Relaxed structures from a DFT study of an adlayer of Cp on Ir(111)

They can include metastable forms and reference structures, such as a clean host or a free molecule. Learned potentials proposed many of the starting structures, and made any amorphous part.

A slab (C15H15Ir96), relaxed in rev-vdW-DF2 with the first 64 atoms held:
126
Lattice="10.9144 0 0 -5.4572 9.4522 0 0 0 27.5" pbc="T T F"
Ir 1.364 0.788 6
Ir 4.093 0.788 6
Ir 6.822 0.788 6
Ir 9.55 0.788 6
Ir 0 3.151 6
Ir 2.729 3.151 6
Ir 5.457 3.151 6
Ir 8.186 3.151 6
Ir -1.364 5.514 6
Ir 1.364 5.514 6
Ir 4.093 5.514 6
Ir 6.822 5.514 6
Ir -2.729 7.877 6
Ir 0 7.877 6
Ir 2.729 7.877 6
Ir 5.457 7.877 6
Ir 0 0 8.228
Ir 2.729 0 8.228
Ir 5.457 0 8.228
Ir 8.186 0 8.228
Ir -1.364 2.363 8.228
Ir 1.364 2.363 8.228
Ir 4.093 2.363 8.228
Ir 6.822 2.363 8.228
Ir -2.729 4.726 8.228
Ir 0 4.726 8.228
Ir 2.729 4.726 8.228
Ir 5.457 4.726 8.228
Ir -4.093 7.089 8.228
Ir -1.364 7.089 8.228
Ir 1.364 7.089 8.228
Ir 4.093 7.089 8.228
Ir 0 1.575 10.456
Ir 2.729 1.575 10.456
Ir 5.457 1.575 10.456
Ir 8.186 1.575 10.456
Ir -1.364 3.938 10.456
Ir 1.364 3.938 10.456
Ir 4.093 3.938 10.456
Ir 6.822 3.938 10.456
Ir -2.729 6.301 10.456
Ir 0 6.301 10.456
Ir 2.729 6.301 10.456
Ir 5.457 6.301 10.456
Ir -4.093 8.665 10.456
Ir -1.364 8.665 10.456
Ir 1.364 8.665 10.456
Ir 4.093 8.665 10.456
Ir 1.364 0.788 12.684
Ir 4.093 0.788 12.684
Ir 6.822 0.788 12.684
Ir 9.55 0.788 12.684
Ir 0 3.151 12.684
Ir 2.729 3.151 12.684
Ir 5.457 3.151 12.684
Ir 8.186 3.151 12.684
Ir -1.364 5.514 12.684
Ir 1.364 5.514 12.684
Ir 4.093 5.514 12.684
Ir 6.822 5.514 12.684
Ir -2.729 7.877 12.684
Ir 0 7.877 12.684
Ir 2.729 7.877 12.684
Ir 5.457 7.877 12.684
Ir 5.477 0.013 14.879
Ir 8.193 0.024 14.906
Ir 9.554 2.339 14.923
Ir 1.353 2.366 14.944
Ir 4.101 2.376 14.885
Ir 6.83 2.372 14.907
Ir 0.008 4.715 14.91
Ir 2.721 4.725 14.908
Ir 5.47 4.745 14.922
Ir 8.179 4.704 14.905
Ir -1.337 7.072 14.911
Ir 1.37 7.074 14.901
Ir 4.096 7.085 14.917
Ir 6.817 7.084 14.896
Ir -5.451 9.44 14.908
Ir -2.734 9.446 14.889
Ir 2.773 1.576 17.042
Ir -1.362 3.917 17.034
Ir 4.097 3.949 17.034
Ir -2.699 6.276 17.032
Ir -1.313 8.674 17.041
Ir 1.357 8.669 17.022
Ir 5.43 1.566 17.124
Ir 2.724 6.29 17.111
Ir 4.048 8.654 17.069
Ir -0.002 1.49 17.203
Ir 5.451 6.367 17.181
Ir -3.953 8.652 17.173
Ir 8.184 1.579 17.303
Ir 1.371 3.88 17.276
Ir 6.802 3.98 17.257
Ir -0.029 6.315 17.289
C 4.562 8.644 19.095
C -0.009 0.433 19.167
C 5.872 1.894 19.174
C 6.048 3.379 19.241
C 2.256 5.998 19.171
C 5.432 7.394 19.152
C -4.102 7.915 19.243
C -4.092 9.345 19.245
C 7.257 1.34 19.274
C 8.206 2.421 19.323
C 7.448 3.701 19.307
C 0.655 4.215 19.304
C 2.061 4.517 19.258
C -0.089 5.508 19.31
C 0.878 6.571 19.265
H 2.212 0.49 19.591
H 5.266 4.035 19.628
H -3.261 7.306 19.582
H 7.439 0.354 19.704
H 2.826 3.857 19.671
H 0.697 7.566 19.675
H 3.678 8.64 19.745
H 5.1 1.447 19.814
H 9.179 2.356 19.806
H 0.249 3.32 19.776
H 7.842 4.606 19.772
H -1.067 5.6 19.784
H 3.026 6.441 19.813
H -0.274 1.186 19.925
H 5.143 6.602 19.86

A slab (C15H15Ir96), relaxed in rev-vdW-DF2 with the first 64 atoms held:
126
Lattice="10.9144 0 0 -5.4572 9.4522 0 0 0 27.5" pbc="T T F"
Ir 1.364 0.788 6
Ir 4.093 0.788 6
Ir 6.822 0.788 6
Ir 9.55 0.788 6
Ir 0 3.151 6
Ir 2.729 3.151 6
Ir 5.457 3.151 6
Ir 8.186 3.151 6
Ir -1.364 5.514 6
Ir 1.364 5.514 6
Ir 4.093 5.514 6
Ir 6.822 5.514 6
Ir -2.729 7.877 6
Ir 0 7.877 6
Ir 2.729 7.877 6
Ir 5.457 7.877 6
Ir 0 0 8.228
Ir 2.729 0 8.228
Ir 5.457 0 8.228
Ir 8.186 0 8.228
Ir -1.364 2.363 8.228
Ir 1.364 2.363 8.228
Ir 4.093 2.363 8.228
Ir 6.822 2.363 8.228
Ir -2.729 4.726 8.228
Ir 0 4.726 8.228
Ir 2.729 4.726 8.228
Ir 5.457 4.726 8.228
Ir -4.093 7.089 8.228
Ir -1.364 7.089 8.228
Ir 1.364 7.089 8.228
Ir 4.093 7.089 8.228
Ir 0 1.575 10.456
Ir 2.729 1.575 10.456
Ir 5.457 1.575 10.456
Ir 8.186 1.575 10.456
Ir -1.364 3.938 10.456
Ir 1.364 3.938 10.456
Ir 4.093 3.938 10.456
Ir 6.822 3.938 10.456
Ir -2.729 6.301 10.456
Ir 0 6.301 10.456
Ir 2.729 6.301 10.456
Ir 5.457 6.301 10.456
Ir -4.093 8.665 10.456
Ir -1.364 8.665 10.456
Ir 1.364 8.665 10.456
Ir 4.093 8.665 10.456
Ir 1.364 0.788 12.684
Ir 4.093 0.788 12.684
Ir 6.822 0.788 12.684
Ir 9.55 0.788 12.684
Ir 0 3.151 12.684
Ir 2.729 3.151 12.684
Ir 5.457 3.151 12.684
Ir 8.186 3.151 12.684
Ir -1.364 5.514 12.684
Ir 1.364 5.514 12.684
Ir 4.093 5.514 12.684
Ir 6.822 5.514 12.684
Ir -2.729 7.877 12.684
Ir 0 7.877 12.684
Ir 2.729 7.877 12.684
Ir 5.457 7.877 12.684
Ir 8.181 0.003 14.902
Ir 4.12 2.347 14.913
Ir 1.379 2.381 14.902
Ir 6.825 2.356 14.898
Ir 9.544 2.356 14.913
Ir -2.723 4.741 14.886
Ir 0.019 4.731 14.898
Ir 2.722 4.741 14.896
Ir 5.459 4.743 14.896
Ir 1.361 7.085 14.941
Ir 4.09 7.074 14.915
Ir 6.822 7.084 14.906
Ir -2.721 9.43 14.89
Ir 0.016 9.447 14.911
Ir 5.463 9.436 14.877
Ir -1.354 7.061 14.953
Ir 0.027 1.557 17.036
Ir -1.366 3.928 17.027
Ir 4.117 3.923 17.032
Ir 6.82 3.954 17.012
Ir -1.361 8.67 17.044
Ir 4.1 8.671 17.026
Ir 2.741 1.544 17.056
Ir 2.714 6.3 17.136
Ir -4.088 8.7 17.131
Ir 1.383 8.689 17.124
Ir 8.246 1.609 17.242
Ir 1.412 3.865 17.218
Ir 5.419 6.308 17.25
Ir 5.43 1.591 17.305
Ir -2.741 6.297 17.28
Ir -0.024 6.274 17.276
C 8.121 0.816 19.236
C 2.129 4.463 19.229
C 2.162 5.955 19.187
C 5.577 7.269 19.234
C -4.116 8.128 19.176
C 1.521 9.314 19.18
C 5.751 0.711 19.285
C 6.128 2.101 19.301
C 7.618 2.162 19.264
C 0.769 3.992 19.261
C -0.107 5.184 19.274
C 7.438 5.821 19.307
C 5.952 5.881 19.296
C 0.715 6.356 19.284
C -2.97 7.168 19.267
H 2.976 3.872 19.583
H 4.629 7.655 19.612
H 4.823 0.334 19.718
H 9.087 0.53 19.658
H 0.453 3.037 19.684
H 8.172 2.994 19.697
H -1.097 5.161 19.722
H -2.016 7.47 19.703
H 5.537 2.883 19.779
H 7.949 4.985 19.783
H 5.343 5.103 19.76
H 0.38 7.25 19.801
H -4.089 9.015 19.822
H 2.872 6.455 19.861
H 1.614 8.469 19.867

A slab (C15H15Ir96), relaxed in rev-vdW-DF2 with the first 64 atoms held:
126
Lattice="10.9144 0 0 -5.4572 9.4522 0 0 0 27.5" pbc="T T F"
Ir 1.364 0.788 6
Ir 4.093 0.788 6
Ir 6.822 0.788 6
Ir 9.55 0.788 6
Ir 0 3.151 6
Ir 2.729 3.151 6
Ir 5.457 3.151 6
Ir 8.186 3.151 6
Ir -1.364 5.514 6
Ir 1.364 5.514 6
Ir 4.093 5.514 6
Ir 6.822 5.514 6
Ir -2.729 7.877 6
Ir 0 7.877 6
Ir 2.729 7.877 6
Ir 5.457 7.877 6
Ir 0 0 8.228
Ir 2.729 0 8.228
Ir 5.457 0 8.228
Ir 8.186 0 8.228
Ir -1.364 2.363 8.228
Ir 1.364 2.363 8.228
Ir 4.093 2.363 8.228
Ir 6.822 2.363 8.228
Ir -2.729 4.726 8.228
Ir 0 4.726 8.228
Ir 2.729 4.726 8.228
Ir 5.457 4.726 8.228
Ir -4.093 7.089 8.228
Ir -1.364 7.089 8.228
Ir 1.364 7.089 8.228
Ir 4.093 7.089 8.228
Ir 0 1.575 10.456
Ir 2.729 1.575 10.456
Ir 5.457 1.575 10.456
Ir 8.186 1.575 10.456
Ir -1.364 3.938 10.456
Ir 1.364 3.938 10.456
Ir 4.093 3.938 10.456
Ir 6.822 3.938 10.456
Ir -2.729 6.301 10.456
Ir 0 6.301 10.456
Ir 2.729 6.301 10.456
Ir 5.457 6.301 10.456
Ir -4.093 8.665 10.456
Ir -1.364 8.665 10.456
Ir 1.364 8.665 10.456
Ir 4.093 8.665 10.456
Ir 1.364 0.788 12.684
Ir 4.093 0.788 12.684
Ir 6.822 0.788 12.684
Ir 9.55 0.788 12.684
Ir 0 3.151 12.684
Ir 2.729 3.151 12.684
Ir 5.457 3.151 12.684
Ir 8.186 3.151 12.684
Ir -1.364 5.514 12.684
Ir 1.364 5.514 12.684
Ir 4.093 5.514 12.684
Ir 6.822 5.514 12.684
Ir -2.729 7.877 12.684
Ir 0 7.877 12.684
Ir 2.729 7.877 12.684
Ir 5.457 7.877 12.684
Ir 5.452 -0.001 14.895
Ir 8.19 0.01 14.893
Ir 1.37 2.389 14.91
Ir 4.109 2.353 14.899
Ir 6.822 2.365 14.904
Ir 9.529 2.361 14.908
Ir -2.729 4.748 14.941
Ir 0.004 4.73 14.91
Ir 2.731 4.73 14.895
Ir 5.476 4.727 14.916
Ir -4.085 7.091 14.909
Ir -1.344 7.07 14.92
Ir 1.372 7.073 14.905
Ir 4.11 7.077 14.907
Ir -5.448 9.447 14.888
Ir -2.738 9.435 14.895
Ir 0.001 1.579 17.047
Ir 2.724 1.57 17.044
Ir -1.358 3.914 17.04
Ir 4.101 3.922 17.032
Ir -1.358 8.663 17.034
Ir 1.37 8.655 17.015
Ir 4.075 8.67 17.033
Ir 6.806 3.914 17.141
Ir 2.755 6.305 17.1
Ir -2.72 6.301 17.235
Ir 5.463 6.278 17.153
Ir -4.144 8.716 17.212
Ir 5.416 1.536 17.259
Ir 8.217 1.554 17.282
Ir 1.391 3.889 17.266
Ir 0.009 6.297 17.277
C 6.725 3.264 19.188
C 2.146 4.53 19.244
C 2.313 6.012 19.162
C 6.054 6.637 19.187
C 6.036 8.129 19.228
C 6.074 0.959 19.276
C 7.563 1.015 19.297
C 5.577 2.309 19.255
C 7.947 2.403 19.276
C 0.749 4.196 19.306
C -0.018 5.471 19.307
C -3.395 6.286 19.261
C 0.924 6.556 19.257
C -2.62 7.497 19.271
C -3.535 8.647 19.272
H 2.934 3.888 19.638
H 5.167 8.689 19.577
H 5.521 0.124 19.707
H 2.209 0.167 19.674
H 8.158 0.218 19.747
H 4.625 2.596 19.705
H 8.878 2.775 19.709
H 0.736 7.541 19.688
H -1.609 7.565 19.671
H 0.36 3.29 19.773
H -3.043 5.404 19.792
H -0.99 5.528 19.793
H 3.084 6.473 19.793
H 6.65 4.105 19.885
H 5.374 6.109 19.873

A slab (C20H20Ir96), relaxed in rev-vdW-DF2 with the first 64 atoms held:
136
Lattice="10.9144 0 0 -5.4572 9.4522 0 0 0 27.5" pbc="T T F"
Ir 1.364 0.788 6
Ir 4.093 0.788 6
Ir 6.822 0.788 6
Ir 9.55 0.788 6
Ir 0 3.151 6
Ir 2.729 3.151 6
Ir 5.457 3.151 6
Ir 8.186 3.151 6
Ir -1.364 5.514 6
Ir 1.364 5.514 6
Ir 4.093 5.514 6
Ir 6.822 5.514 6
Ir -2.729 7.877 6
Ir 0 7.877 6
Ir 2.729 7.877 6
Ir 5.457 7.877 6
Ir 0 0 8.228
Ir 2.729 0 8.228
Ir 5.457 0 8.228
Ir 8.186 0 8.228
Ir -1.364 2.363 8.228
Ir 1.364 2.363 8.228
Ir 4.093 2.363 8.228
Ir 6.822 2.363 8.228
Ir -2.729 4.726 8.228
Ir 0 4.726 8.228
Ir 2.729 4.726 8.228
Ir 5.457 4.726 8.228
Ir -4.093 7.089 8.228
Ir -1.364 7.089 8.228
Ir 1.364 7.089 8.228
Ir 4.093 7.089 8.228
Ir 0 1.575 10.456
Ir 2.729 1.575 10.456
Ir 5.457 1.575 10.456
Ir 8.186 1.575 10.456
Ir -1.364 3.938 10.456
Ir 1.364 3.938 10.456
Ir 4.093 3.938 10.456
Ir 6.822 3.938 10.456
Ir -2.729 6.301 10.456
Ir 0 6.301 10.456
Ir 2.729 6.301 10.456
Ir 5.457 6.301 10.456
Ir -4.093 8.665 10.456
Ir -1.364 8.665 10.456
Ir 1.364 8.665 10.456
Ir 4.093 8.665 10.456
Ir 1.364 0.788 12.684
Ir 4.093 0.788 12.684
Ir 6.822 0.788 12.684
Ir 9.55 0.788 12.684
Ir 0 3.151 12.684
Ir 2.729 3.151 12.684
Ir 5.457 3.151 12.684
Ir 8.186 3.151 12.684
Ir -1.364 5.514 12.684
Ir 1.364 5.514 12.684
Ir 4.093 5.514 12.684
Ir 6.822 5.514 12.684
Ir -2.729 7.877 12.684
Ir 0 7.877 12.684
Ir 2.729 7.877 12.684
Ir 5.457 7.877 12.684
Ir 2.734 0.006 14.895
Ir 5.443 0.004 14.945
Ir 8.191 0.006 14.895
Ir 10.9 0.004 14.945
Ir -1.337 2.356 14.898
Ir 1.375 2.363 14.897
Ir 4.12 2.356 14.898
Ir 6.833 2.363 14.897
Ir -2.725 4.73 14.898
Ir 0.026 4.73 14.94
Ir 2.732 4.73 14.898
Ir 5.483 4.73 14.94
Ir -1.368 7.089 14.895
Ir 1.343 7.081 14.899
Ir 4.09 7.089 14.895
Ir 6.8 7.081 14.899
Ir -1.339 3.928 17.012
Ir 4.118 3.928 17.012
Ir -4.094 8.651 17.012
Ir 1.363 8.651 17.012
Ir 2.773 1.552 17.059
Ir 8.23 1.553 17.059
Ir -2.752 6.279 17.055
Ir 2.705 6.279 17.055
Ir 1.391 3.944 17.218
Ir 6.848 3.944 17.218
Ir -1.368 8.669 17.216
Ir 4.089 8.669 17.217
Ir 0.043 1.568 17.323
Ir 5.501 1.568 17.323
Ir -0.021 6.298 17.331
Ir 5.436 6.298 17.331
C 2.448 1.734 19.126
C 7.905 1.734 19.126
C -2.435 6.46 19.124
C 3.022 6.46 19.123
C 2.383 3.205 19.181
C 7.841 3.205 19.182
C -2.374 7.931 19.181
C 3.083 7.931 19.181
C 1.043 1.279 19.257
C 6.5 1.279 19.257
C 0.167 2.414 19.348
C 5.625 2.414 19.348
C 1.022 3.632 19.298
C 6.48 3.632 19.299
C -1.03 6.009 19.262
C 4.427 6.008 19.261
C -1.013 8.361 19.298
C 4.444 8.361 19.299
C -0.156 7.145 19.355
C 5.301 7.144 19.355
H 3.214 3.817 19.52
H 8.673 3.816 19.52
H -3.207 8.541 19.519
H 2.251 8.541 19.52
H 0.841 0.328 19.736
H 6.298 0.328 19.736
H 3.197 1.217 19.73
H 8.655 1.217 19.73
H -0.828 5.059 19.742
H 4.629 5.058 19.741
H -3.188 5.941 19.722
H 2.269 5.942 19.721
H -0.766 2.406 19.907
H 4.691 2.406 19.907
H 0.781 4.532 19.855
H 6.239 4.533 19.855
H 0.775 7.139 19.919
H 6.231 7.138 19.919
H -0.777 9.263 19.854
H 4.681 9.263 19.855

A slab (C20H20Ir96), relaxed in rev-vdW-DF2 with the first 64 atoms held:
136
Lattice="10.9144 0 0 -5.4572 9.4522 0 0 0 27.5" pbc="T T F"
Ir 1.364 0.788 6
Ir 4.093 0.788 6
Ir 6.822 0.788 6
Ir 9.55 0.788 6
Ir 0 3.151 6
Ir 2.729 3.151 6
Ir 5.457 3.151 6
Ir 8.186 3.151 6
Ir -1.364 5.514 6
Ir 1.364 5.514 6
Ir 4.093 5.514 6
Ir 6.822 5.514 6
Ir -2.729 7.877 6
Ir 0 7.877 6
Ir 2.729 7.877 6
Ir 5.457 7.877 6
Ir 0 0 8.228
Ir 2.729 0 8.228
Ir 5.457 0 8.228
Ir 8.186 0 8.228
Ir -1.364 2.363 8.228
Ir 1.364 2.363 8.228
Ir 4.093 2.363 8.228
Ir 6.822 2.363 8.228
Ir -2.729 4.726 8.228
Ir 0 4.726 8.228
Ir 2.729 4.726 8.228
Ir 5.457 4.726 8.228
Ir -4.093 7.089 8.228
Ir -1.364 7.089 8.228
Ir 1.364 7.089 8.228
Ir 4.093 7.089 8.228
Ir 0 1.575 10.456
Ir 2.729 1.575 10.456
Ir 5.457 1.575 10.456
Ir 8.186 1.575 10.456
Ir -1.364 3.938 10.456
Ir 1.364 3.938 10.456
Ir 4.093 3.938 10.456
Ir 6.822 3.938 10.456
Ir -2.729 6.301 10.456
Ir 0 6.301 10.456
Ir 2.729 6.301 10.456
Ir 5.457 6.301 10.456
Ir -4.093 8.665 10.456
Ir -1.364 8.665 10.456
Ir 1.364 8.665 10.456
Ir 4.093 8.665 10.456
Ir 1.364 0.788 12.684
Ir 4.093 0.788 12.684
Ir 6.822 0.788 12.684
Ir 9.55 0.788 12.684
Ir 0 3.151 12.684
Ir 2.729 3.151 12.684
Ir 5.457 3.151 12.684
Ir 8.186 3.151 12.684
Ir -1.364 5.514 12.684
Ir 1.364 5.514 12.684
Ir 4.093 5.514 12.684
Ir 6.822 5.514 12.684
Ir -2.729 7.877 12.684
Ir 0 7.877 12.684
Ir 2.729 7.877 12.684
Ir 5.457 7.877 12.684
Ir 2.724 0 14.917
Ir 8.182 0 14.917
Ir -1.365 2.374 14.89
Ir 1.384 2.383 14.89
Ir 4.092 2.375 14.89
Ir 6.841 2.383 14.89
Ir -2.714 4.728 14.935
Ir 2.743 4.728 14.935
Ir -1.379 7.063 14.894
Ir 1.356 7.082 14.905
Ir 4.078 7.063 14.894
Ir 6.813 7.082 14.905
Ir -5.447 9.448 14.872
Ir 0.011 9.448 14.872
Ir 0.003 4.738 14.969
Ir 5.46 4.738 14.969
Ir 0.04 1.551 17
Ir 5.497 1.551 16.999
Ir -1.34 8.645 16.996
Ir 4.118 8.645 16.997
Ir 1.441 3.908 17.133
Ir 6.899 3.908 17.133
Ir -2.759 6.303 17.143
Ir 2.698 6.303 17.143
Ir 2.769 1.52 17.207
Ir 8.226 1.52 17.206
Ir -1.278 3.899 17.239
Ir 4.179 3.899 17.239
Ir -0.027 6.292 17.239
Ir 5.429 6.292 17.239
Ir -4.072 8.685 17.211
Ir 1.385 8.685 17.211
C 3.567 1.67 19.208
C 9.02 1.668 19.209
C 2.188 2.064 19.215
C 7.642 2.066 19.214
C -1.072 2.895 19.219
C 4.385 2.899 19.22
C 2.083 3.549 19.178
C 7.542 3.551 19.178
C -1.955 4.02 19.249
C 3.499 4.022 19.249
C 0.623 6.214 19.248
C 6.078 6.216 19.249
C -3.413 6.676 19.189
C 2.046 6.678 19.189
C -0.254 7.348 19.226
C 5.203 7.351 19.226
C -3.506 8.164 19.217
C 1.949 8.165 19.217
C -4.883 8.567 19.22
C 0.571 8.566 19.22
H 0.209 0.046 19.646
H 5.661 0.044 19.644
H 6.857 1.454 19.649
H 3.934 0.75 19.656
H 9.385 0.748 19.658
H 1.405 1.45 19.652
H -0.088 2.909 19.672
H 5.369 2.917 19.673
H 3.782 4.941 19.747
H -1.245 7.332 19.662
H 4.212 7.338 19.662
H -2.717 8.773 19.651
H 2.735 8.776 19.654
H -1.67 4.937 19.751
H 0.334 5.306 19.766
H 5.787 5.309 19.769
H 1.412 3.99 19.922
H 6.873 3.995 19.921
H -2.76 6.24 19.952
H 2.699 6.244 19.952

A slab (C20H20Ir96), relaxed in rev-vdW-DF2 with the first 64 atoms held:
136
Lattice="10.9144 0 0 -5.4572 9.4522 0 0 0 27.5" pbc="T T F"
Ir 1.364 0.788 6
Ir 4.093 0.788 6
Ir 6.822 0.788 6
Ir 9.55 0.788 6
Ir 0 3.151 6
Ir 2.729 3.151 6
Ir 5.457 3.151 6
Ir 8.186 3.151 6
Ir -1.364 5.514 6
Ir 1.364 5.514 6
Ir 4.093 5.514 6
Ir 6.822 5.514 6
Ir -2.729 7.877 6
Ir 0 7.877 6
Ir 2.729 7.877 6
Ir 5.457 7.877 6
Ir 0 0 8.228
Ir 2.729 0 8.228
Ir 5.457 0 8.228
Ir 8.186 0 8.228
Ir -1.364 2.363 8.228
Ir 1.364 2.363 8.228
Ir 4.093 2.363 8.228
Ir 6.822 2.363 8.228
Ir -2.729 4.726 8.228
Ir 0 4.726 8.228
Ir 2.729 4.726 8.228
Ir 5.457 4.726 8.228
Ir -4.093 7.089 8.228
Ir -1.364 7.089 8.228
Ir 1.364 7.089 8.228
Ir 4.093 7.089 8.228
Ir 0 1.575 10.456
Ir 2.729 1.575 10.456
Ir 5.457 1.575 10.456
Ir 8.186 1.575 10.456
Ir -1.364 3.938 10.456
Ir 1.364 3.938 10.456
Ir 4.093 3.938 10.456
Ir 6.822 3.938 10.456
Ir -2.729 6.301 10.456
Ir 0 6.301 10.456
Ir 2.729 6.301 10.456
Ir 5.457 6.301 10.456
Ir -4.093 8.665 10.456
Ir -1.364 8.665 10.456
Ir 1.364 8.665 10.456
Ir 4.093 8.665 10.456
Ir 1.364 0.788 12.684
Ir 4.093 0.788 12.684
Ir 6.822 0.788 12.684
Ir 9.55 0.788 12.684
Ir 0 3.151 12.684
Ir 2.729 3.151 12.684
Ir 5.457 3.151 12.684
Ir 8.186 3.151 12.684
Ir -1.364 5.514 12.684
Ir 1.364 5.514 12.684
Ir 4.093 5.514 12.684
Ir 6.822 5.514 12.684
Ir -2.729 7.877 12.684
Ir 0 7.877 12.684
Ir 2.729 7.877 12.684
Ir 5.457 7.877 12.684
Ir 5.473 0.016 14.912
Ir 8.173 0.003 14.927
Ir -1.369 2.374 14.901
Ir 1.377 2.372 14.892
Ir 4.095 2.368 14.898
Ir 6.829 2.361 14.935
Ir -2.711 4.722 14.935
Ir 2.73 4.735 14.906
Ir 5.491 4.72 14.896
Ir -1.367 7.068 14.9
Ir 1.355 7.091 14.917
Ir 4.084 7.074 14.902
Ir 6.817 7.074 14.911
Ir -2.712 9.446 14.889
Ir 5.459 9.442 14.879
Ir 0.009 4.734 14.972
Ir 0.027 1.534 17.009
Ir 4.123 3.982 17.035
Ir -1.349 8.636 17
Ir 4.138 8.637 17.027
Ir 1.467 3.88 17.148
Ir 6.888 3.909 17.143
Ir 2.713 6.3 17.138
Ir 5.435 6.286 17.122
Ir -4.092 8.669 17.126
Ir 2.719 1.474 17.17
Ir 8.231 1.525 17.216
Ir 5.425 1.643 17.162
Ir -1.286 3.915 17.221
Ir -2.789 6.329 17.156
Ir -0.022 6.295 17.24
Ir 1.376 8.685 17.241
C 4.595 2.344 19.143
C 2.367 3.41 19.131
C 3.858 3.655 19.069
C -3.61 6.755 19.103
C 3.539 1.339 19.214
C 9.134 1.738 19.215
C 2.239 1.941 19.224
C 7.735 2.039 19.238
C -1.04 3.018 19.224
C 7.529 3.52 19.18
C -2 4.08 19.247
C 0.684 6.114 19.247
C 5.881 6.278 19.24
C 2.108 6.577 19.175
C 2.018 8.065 19.244
C -3.771 8.241 19.228
C -0.191 7.251 19.265
C 0.642 8.472 19.273
H 3.767 0.346 19.584
H 9.565 0.823 19.614
H 1.35 1.443 19.604
H 5.734 5.263 19.594
H 2.832 8.668 19.64
H -2.898 8.771 19.588
H 7.02 1.37 19.705
H -0.046 3.099 19.656
H 4.223 4.469 19.697
H -1.78 5.036 19.707
H 0.409 5.177 19.724
H -1.194 7.237 19.691
H 0.286 9.395 19.726
H 2.813 6.074 19.845
H 5.408 2.276 19.873
H 6.806 3.934 19.894
H 1.821 4.002 19.878
H -2.939 6.328 19.871
C 5.173 7.322 19.987
C 5.91 8.464 19.984
H 4.216 7.19 20.484
H -5.269 9.4 20.478

A slab (C20H20Ir96), relaxed in rev-vdW-DF2 with the first 64 atoms held:
136
Lattice="10.9144 0 0 -5.4572 9.4522 0 0 0 27.5" pbc="T T F"
Ir 1.364 0.788 6
Ir 4.093 0.788 6
Ir 6.822 0.788 6
Ir 9.55 0.788 6
Ir 0 3.151 6
Ir 2.729 3.151 6
Ir 5.457 3.151 6
Ir 8.186 3.151 6
Ir -1.364 5.514 6
Ir 1.364 5.514 6
Ir 4.093 5.514 6
Ir 6.822 5.514 6
Ir -2.729 7.877 6
Ir 0 7.877 6
Ir 2.729 7.877 6
Ir 5.457 7.877 6
Ir 0 0 8.228
Ir 2.729 0 8.228
Ir 5.457 0 8.228
Ir 8.186 0 8.228
Ir -1.364 2.363 8.228
Ir 1.364 2.363 8.228
Ir 4.093 2.363 8.228
Ir 6.822 2.363 8.228
Ir -2.729 4.726 8.228
Ir 0 4.726 8.228
Ir 2.729 4.726 8.228
Ir 5.457 4.726 8.228
Ir -4.093 7.089 8.228
Ir -1.364 7.089 8.228
Ir 1.364 7.089 8.228
Ir 4.093 7.089 8.228
Ir 0 1.575 10.456
Ir 2.729 1.575 10.456
Ir 5.457 1.575 10.456
Ir 8.186 1.575 10.456
Ir -1.364 3.938 10.456
Ir 1.364 3.938 10.456
Ir 4.093 3.938 10.456
Ir 6.822 3.938 10.456
Ir -2.729 6.301 10.456
Ir 0 6.301 10.456
Ir 2.729 6.301 10.456
Ir 5.457 6.301 10.456
Ir -4.093 8.665 10.456
Ir -1.364 8.665 10.456
Ir 1.364 8.665 10.456
Ir 4.093 8.665 10.456
Ir 1.364 0.788 12.684
Ir 4.093 0.788 12.684
Ir 6.822 0.788 12.684
Ir 9.55 0.788 12.684
Ir 0 3.151 12.684
Ir 2.729 3.151 12.684
Ir 5.457 3.151 12.684
Ir 8.186 3.151 12.684
Ir -1.364 5.514 12.684
Ir 1.364 5.514 12.684
Ir 4.093 5.514 12.684
Ir 6.822 5.514 12.684
Ir -2.729 7.877 12.684
Ir 0 7.877 12.684
Ir 2.729 7.877 12.684
Ir 5.457 7.877 12.684
Ir 5.468 0.017 14.911
Ir 8.17 0.002 14.919
Ir -1.37 2.373 14.889
Ir 1.377 2.369 14.893
Ir 4.094 2.372 14.893
Ir 6.825 2.365 14.934
Ir -2.71 4.721 14.94
Ir 2.735 4.737 14.905
Ir 5.49 4.744 14.924
Ir -1.365 7.07 14.903
Ir 1.353 7.091 14.907
Ir 4.086 7.077 14.886
Ir 6.821 7.079 14.902
Ir -5.449 9.442 14.873
Ir -2.726 9.444 14.907
Ir 0.011 4.734 14.969
Ir 0.027 1.546 16.999
Ir 4.12 3.979 17.031
Ir -1.346 8.638 17.003
Ir 4.106 8.645 16.993
Ir -2.751 6.296 17.14
Ir 2.698 6.296 17.117
Ir 2.727 1.488 17.172
Ir 8.222 1.516 17.204
Ir 5.429 1.646 17.159
Ir -1.281 3.904 17.219
Ir 1.471 3.882 17.15
Ir 6.897 3.902 17.155
Ir 5.431 6.291 17.237
Ir -4.084 8.665 17.223
Ir 1.368 8.683 17.242
Ir -0.019 6.291 17.26
C 4.62 2.378 19.143
C 2.381 3.424 19.137
C 3.872 3.682 19.069
C 3.574 1.365 19.217
C 9.136 1.664 19.192
C 2.271 1.952 19.23
C 7.746 2.002 19.229
C -1.002 2.921 19.201
C 7.579 3.484 19.192
C -1.933 4.006 19.248
C 6.11 6.144 19.239
C -3.394 6.624 19.181
C 2.124 6.572 19.17
C 5.217 7.262 19.23
C -3.51 8.101 19.224
C 2.025 8.063 19.234
C -4.888 8.493 19.23
C 0.705 6.104 19.254
C -0.176 7.235 19.272
C 0.646 8.462 19.27
H 3.817 0.377 19.584
H 9.528 0.746 19.618
H 1.397 1.453 19.642
H -0.007 2.983 19.632
H 7.016 1.347 19.693
H 4.231 4.504 19.691
H -1.665 4.932 19.739
H 0.439 5.165 19.733
H 5.845 5.22 19.735
H -1.165 7.217 19.716
H 4.234 7.231 19.68
H -2.745 8.69 19.708
H 2.82 8.678 19.651
H -5.246 9.41 19.689
H 0.291 9.38 19.734
H 5.438 2.315 19.867
H 6.884 3.887 19.937
H 1.835 4.005 19.892
H 2.824 6.076 19.854
H -2.735 6.199 19.943
